Relaxed structures from a DFT study of these cases:
- Cu (Fm-3m)
- pseudomorphic Cu on Rh(110)

They can include metastable forms and reference structures, such as a clean host or a free molecule. Learned potentials proposed many of the starting structures, and made any amorphous part.

Whole layers (CuRh11, net moment 1.5 μB), relaxed in r2SCAN+rVV10 with the first 3 atoms held:
12
Lattice="2.6787 0 0 0 3.7882 0 0 0 35.4" pbc="T T F"
Rh 0 0 2
Rh 1.339 1.894 3.339
Rh 0 0 4.679
Rh 1.339 1.894 6.033
Rh 0 0 7.35
Rh 1.339 1.894 8.695
Rh 0 0 10.036
Rh 1.339 1.894 11.363
Rh 0 0 12.706
Rh 1.339 1.894 14.024
Rh 0 0 15.39
Cu 1.339 1.894 16.553

Whole layers (CuRh11), relaxed in PBEsol with the first 3 atoms held:
12
Lattice="2.673 0 0 0 3.7802 0 0 0 35.3253" pbc="T T F"
Rh 0 0 1.996
Rh 1.337 1.89 3.332
Rh 0 0 4.669
Rh 1.337 1.89 6.016
Rh 0 0 7.329
Rh 1.337 1.89 8.671
Rh 0 0 10.008
Rh 1.337 1.89 11.336
Rh 0 0 12.675
Rh 1.337 1.89 13.989
Rh 0 0 15.348
Cu 1.337 1.89 16.514

Whole layers (CuRh11), relaxed in rev-vdW-DF2 with the first 3 atoms held:
12
Lattice="2.6953 0 0 0 3.8117 0 0 0 35.6195" pbc="T T F"
Rh 0 0 2.012
Rh 1.348 1.906 3.36
Rh 0 0 4.708
Rh 1.348 1.906 6.068
Rh 0 0 7.39
Rh 1.348 1.906 8.744
Rh 0 0 10.092
Rh 1.348 1.906 11.43
Rh 0 0 12.779
Rh 1.348 1.906 14.108
Rh 0 0 15.473
Cu 1.348 1.906 16.67

Whole layers (CuRh11), relaxed in RPBE with the first 3 atoms held:
12
Lattice="2.725 0 0 0 3.8538 0 0 0 36.0131" pbc="T T F"
Rh 0 0 2.035
Rh 1.363 1.927 3.397
Rh 0 0 4.76
Rh 1.363 1.927 6.137
Rh 0 0 7.472
Rh 1.363 1.927 8.84
Rh 0 0 10.204
Rh 1.363 1.927 11.556
Rh 0 0 12.919
Rh 1.363 1.927 14.264
Rh 0 0 15.643
Cu 1.363 1.927 16.861

Whole layers (Cu2Rh11), relaxed in PBEsol with the first 3 atoms held:
13
Lattice="2.673 0 0 0 3.7802 0 0 0 35.3253" pbc="T T F"
Rh 0 0 1.996
Rh 1.337 1.89 3.332
Rh 0 0 4.669
Rh 1.336 1.89 6.019
Rh 2.673 0 7.317
Rh 1.336 1.89 8.672
Rh 2.671 0 10.008
Rh 1.334 1.89 11.321
Rh 2.67 0 12.684
Rh 1.333 1.89 14.024
Rh 2.669 0 15.309
Cu 1.331 1.89 16.675
Cu 2.665 0 17.735

Whole layers (Cu2Rh11), relaxed in rev-vdW-DF2 with the first 3 atoms held:
13
Lattice="2.6953 0 0 0 3.8117 0 0 0 35.6195" pbc="T T F"
Rh 0 0 2.012
Rh 1.348 1.906 3.36
Rh 0 0 4.708
Rh 1.348 1.906 6.071
Rh 0 0 7.379
Rh 1.348 1.906 8.745
Rh 2.695 0 10.092
Rh 1.346 1.906 11.416
Rh 2.693 0 12.79
Rh 1.345 1.906 14.14
Rh 2.692 0 15.438
Cu 1.345 1.906 16.817
Cu 2.692 0 17.902

Whole layers (Cu2Rh11), relaxed in RPBE with the first 3 atoms held:
13
Lattice="2.725 0 0 0 3.8538 0 0 0 36.0131" pbc="T T F"
Rh 0 0 2.035
Rh 1.363 1.927 3.397
Rh 0 0 4.76
Rh 1.362 1.927 6.14
Rh 2.725 0 7.459
Rh 1.362 1.927 8.841
Rh 2.725 0 10.203
Rh 1.362 1.927 11.54
Rh 0 0 12.932
Rh 1.363 1.927 14.295
Rh 0 0 15.609
Cu 1.363 1.927 17.009
Cu 0 0 18.116

Whole layers (Cu2Rh11, net moment 1.3 μB), relaxed in r2SCAN+rVV10 with the first 3 atoms held:
13
Lattice="2.6787 0 0 0 3.7882 0 0 0 35.4" pbc="T T F"
Rh 0 0 2
Rh 1.339 1.894 3.339
Rh 0 0 4.679
Rh 1.339 1.894 6.035
Rh 0 0 7.336
Rh 1.339 1.894 8.695
Rh 0 0 10.034
Rh 1.339 1.894 11.343
Rh 0 0 12.725
Rh 1.339 1.894 14.02
Rh 0 0 15.415
Cu 1.339 1.894 16.531
Cu 1.339 0 17.82

Whole layers (Cu2Rh11, net moment 1.3 μB), relaxed in r2SCAN+rVV10 with the first 3 atoms held:
13
Lattice="2.6787 0 0 0 3.7882 0 0 0 35.4" pbc="T T F"
Rh 0 0 2
Rh 1.339 1.894 3.339
Rh 0 0 4.679
Rh 1.339 1.894 6.035
Rh 0 0 7.335
Rh 1.339 1.894 8.698
Rh 0 0 10.028
Rh 1.339 1.894 11.352
Rh 0 0 12.713
Rh 1.339 1.894 14.071
Rh 0 0 15.325
Cu 0 1.894 16.937
Cu 1.339 0 17.568

Whole layers (Cu2Rh11, net moment 1.4 μB), relaxed in r2SCAN+rVV10 with the first 3 atoms held:
13
Lattice="2.6787 0 0 0 3.7882 0 0 0 35.4" pbc="T T F"
Rh 0 0 2
Rh 1.339 1.894 3.339
Rh 0 0 4.679
Rh 1.339 1.894 6.036
Rh 0 0 7.336
Rh 1.339 1.894 8.695
Rh 0 0 10.034
Rh 1.339 1.894 11.351
Rh 0 0 12.705
Rh 1.339 1.894 14.074
Rh 0 0 15.304
Cu 0 1.894 16.785
Cu 0 0 18.06

Whole layers (Cu2Rh11, net moment 1.3 μB), relaxed in r2SCAN+rVV10 with the first 3 atoms held:
13
Lattice="2.6787 0 0 0 3.7882 0 0 0 35.4" pbc="T T F"
Rh 0 0 2
Rh 1.339 1.894 3.339
Rh 0 0 4.679
Rh 1.338 1.893 6.035
Rh 2.676 3.787 7.335
Rh 1.336 1.892 8.695
Rh 2.675 3.786 10.033
Rh 1.335 1.891 11.346
Rh 2.675 3.785 12.714
Rh 1.335 1.891 14.058
Rh 2.674 3.785 15.347
Cu 1.337 1.89 16.716
Cu 2.677 3.783 17.773

Whole layers (Cu3Rh11), relaxed in PBEsol with the first 3 atoms held:
14
Lattice="2.673 0 0 0 3.7802 0 0 0 35.3253" pbc="T T F"
Rh 0 0 1.996
Rh 1.337 1.89 3.332
Rh 0 0 4.669
Rh 1.336 1.89 6.015
Rh 2.672 0 7.326
Rh 1.335 1.89 8.667
Rh 2.671 0 10.007
Rh 1.335 1.89 11.332
Rh 2.671 0 12.671
Rh 1.334 1.89 14.012
Rh 2.671 0 15.331
Cu 1.334 1.89 16.596
Cu 2.67 0 17.905
Cu 1.333 1.89 18.934

Whole layers (Cu3Rh11), relaxed in rev-vdW-DF2 with the first 3 atoms held:
14
Lattice="2.6953 0 0 0 3.8117 0 0 0 35.6195" pbc="T T F"
Rh 0 0 2.012
Rh 1.348 1.906 3.36
Rh 0 0 4.708
Rh 1.349 1.906 6.067
Rh 0.002 0 7.388
Rh 1.351 1.906 8.739
Rh 0.004 0 10.09
Rh 1.352 1.906 11.425
Rh 0.005 0 12.776
Rh 1.354 1.906 14.129
Rh 0.007 0 15.459
Cu 1.355 1.906 16.742
Cu 0.009 0 18.061
Cu 1.357 1.906 19.119

Whole layers (Cu3Rh11), relaxed in RPBE with the first 3 atoms held:
14
Lattice="2.725 0 0 0 3.8538 0 0 0 36.0131" pbc="T T F"
Rh 0 0 2.035
Rh 1.363 1.927 3.397
Rh 0 0 4.76
Rh 1.362 1.927 6.136
Rh 2.725 0 7.47
Rh 1.362 1.927 8.836
Rh 2.725 0 10.203
Rh 1.362 1.927 11.552
Rh 2.724 0 12.917
Rh 1.362 1.927 14.287
Rh 2.724 0 15.628
Cu 1.362 1.927 16.942
Cu 2.724 0 18.279
Cu 1.362 1.927 19.37

Whole layers (Cu3Rh11, net moment 1.5 μB), relaxed in r2SCAN+rVV10 with the first 3 atoms held:
14
Lattice="2.6787 0 0 0 3.7882 0 0 0 35.4" pbc="T T F"
Rh 0 0 2
Rh 1.339 1.894 3.339
Rh 0 0 4.679
Rh 1.34 1.894 6.033
Rh 0 0 7.346
Rh 1.34 1.894 8.691
Rh 0 0 10.036
Rh 1.34 1.894 11.355
Rh 0.001 0 12.716
Rh 1.34 1.894 14.022
Rh 0.001 0 15.394
Cu 1.34 1.894 16.552
Cu 1.338 0 17.953
Cu 2.678 1.894 18.677

Whole layers (Cu3Rh11, net moment 1.5 μB), relaxed in r2SCAN+rVV10 with the first 3 atoms held:
14
Lattice="2.6787 0 0 0 3.7882 0 0 0 35.4" pbc="T T F"
Rh 0 0 2
Rh 1.339 1.894 3.339
Rh 0 0 4.679
Rh 1.339 1.894 6.031
Rh 0 0 7.344
Rh 1.339 1.894 8.691
Rh 0 0 10.03
Rh 1.339 1.894 11.353
Rh 0 0 12.713
Rh 1.339 1.894 14.016
Rh 0 0 15.401
Cu 1.339 1.894 16.547
Cu 1.339 0 17.847
Cu 1.339 1.894 19.167

Whole layers (Cu3Rh11, net moment 1.5 μB), relaxed in r2SCAN+rVV10 with the first 3 atoms held:
14
Lattice="2.6787 0 0 0 3.7882 0 0 0 35.4" pbc="T T F"
Rh 0 0 2
Rh 1.339 1.894 3.339
Rh 0 0 4.679
Rh 1.339 1.894 6.032
Rh 2.678 0 7.347
Rh 1.339 1.894 8.69
Rh 2.678 0 10.034
Rh 1.338 1.894 11.358
Rh 2.677 0 12.7
Rh 1.338 1.894 14.046
Rh 2.677 0 15.37
Cu 1.337 1.894 16.633
Cu 2.671 0 17.941
Cu 1.33 1.894 18.968

Whole layers (Cu3Rh11, net moment 1.4 μB), relaxed in r2SCAN+rVV10 with the first 3 atoms held:
14
Lattice="2.6787 0 0 0 3.7882 0 0 0 35.4" pbc="T T F"
Rh 0 0 2
Rh 1.339 1.894 3.339
Rh 0 0 4.679
Rh 1.339 1.894 6.034
Rh 0 0 7.342
Rh 1.339 1.894 8.697
Rh 0 0 10.03
Rh 1.339 1.894 11.362
Rh 0 0 12.702
Rh 1.339 1.894 14.066
Rh 0 0 15.315
Cu 0 1.894 16.937
Cu 1.339 0 17.615
Cu 1.339 1.894 19.04

Whole layers (Cu3Rh11, net moment 1.5 μB), relaxed in r2SCAN+rVV10 with the first 3 atoms held:
14
Lattice="2.6787 0 0 0 3.7882 0 0 0 35.4" pbc="T T F"
Rh 0 0 2
Rh 1.339 1.894 3.339
Rh 0 0 4.679
Rh 1.339 1.894 6.035
Rh 0 0 7.345
Rh 1.339 1.894 8.694
Rh 0 0 10.034
Rh 1.339 1.894 11.362
Rh 0 0 12.69
Rh 1.339 1.894 14.081
Rh 0 0 15.3
Cu 0 1.894 16.817
Cu 0 0 18.233
Cu 1.339 1.894 18.899

Whole layers (Cu3Rh11, net moment 1.5 μB), relaxed in r2SCAN+rVV10 with the first 3 atoms held:
14
Lattice="2.6787 0 0 0 3.7882 0 0 0 35.4" pbc="T T F"
Rh 0 0 2
Rh 1.339 1.894 3.339
Rh 0 0 4.679
Rh 1.339 1.894 6.033
Rh 0 0 7.344
Rh 1.339 1.894 8.694
Rh 0 0 10.029
Rh 1.339 1.894 11.361
Rh 0 0 12.689
Rh 1.339 1.894 14.08
Rh 0 0 15.309
Cu 0 1.894 16.815
Cu 0 0 18.091
Cu 0 1.894 19.401

Whole layers (CuRh11, net moment 2.8 μB), relaxed in r2SCAN+rVV10 with the first 3 atoms held:
12
Lattice="2.6787 0 0 0 3.7882 0 0 0 35.4" pbc="T T F"
Rh 0 0 2
Rh 1.339 1.894 3.339
Rh 0 0 4.679
Rh 1.339 1.894 6.026
Rh 0 0 7.349
Rh 1.339 1.894 8.679
Rh 0 0 10.025
Rh 1.339 1.894 11.378
Rh 0 0 12.709
Rh 1.339 1.894 14.04
Cu 0 0 15.376
Rh 1.339 1.894 16.523

Whole layers (CuRh11), relaxed in PBEsol with the first 3 atoms held:
12
Lattice="2.673 0 0 0 3.7802 0 0 0 35.3253" pbc="T T F"
Rh 0 0 1.996
Rh 1.337 1.89 3.332
Rh 0 0 4.669
Rh 1.337 1.89 6.011
Rh 0 0 7.33
Rh 1.337 1.89 8.659
Rh 0 0 10.002
Rh 1.337 1.89 11.354
Rh 0 0 12.682
Rh 1.337 1.89 14.002
Cu 0 0 15.345
Rh 1.337 1.89 16.47

Whole layers (CuRh11), relaxed in rev-vdW-DF2 with the first 3 atoms held:
12
Lattice="2.6953 0 0 0 3.8117 0 0 0 35.6195" pbc="T T F"
Rh 0 0 2.012
Rh 1.348 1.906 3.36
Rh 0 0 4.708
Rh 1.348 1.906 6.062
Rh 0 0 7.392
Rh 1.348 1.906 8.731
Rh 0 0 10.085
Rh 1.348 1.906 11.449
Rh 0 0 12.788
Rh 1.348 1.906 14.119
Cu 0 0 15.476
Rh 1.348 1.906 16.616

Whole layers (CuRh11, net moment 0.7 μB), relaxed in RPBE with the first 3 atoms held:
12
Lattice="2.725 0 0 0 3.8538 0 0 0 36.0131" pbc="T T F"
Rh 0 0 2.035
Rh 1.363 1.927 3.397
Rh 0 0 4.76
Rh 1.363 1.927 6.13
Rh 0 0 7.473
Rh 1.363 1.927 8.826
Rh 0 0 10.197
Rh 1.363 1.927 11.576
Rh 0 0 12.926
Rh 1.363 1.927 14.278
Cu 0 0 15.651
Rh 1.363 1.927 16.81
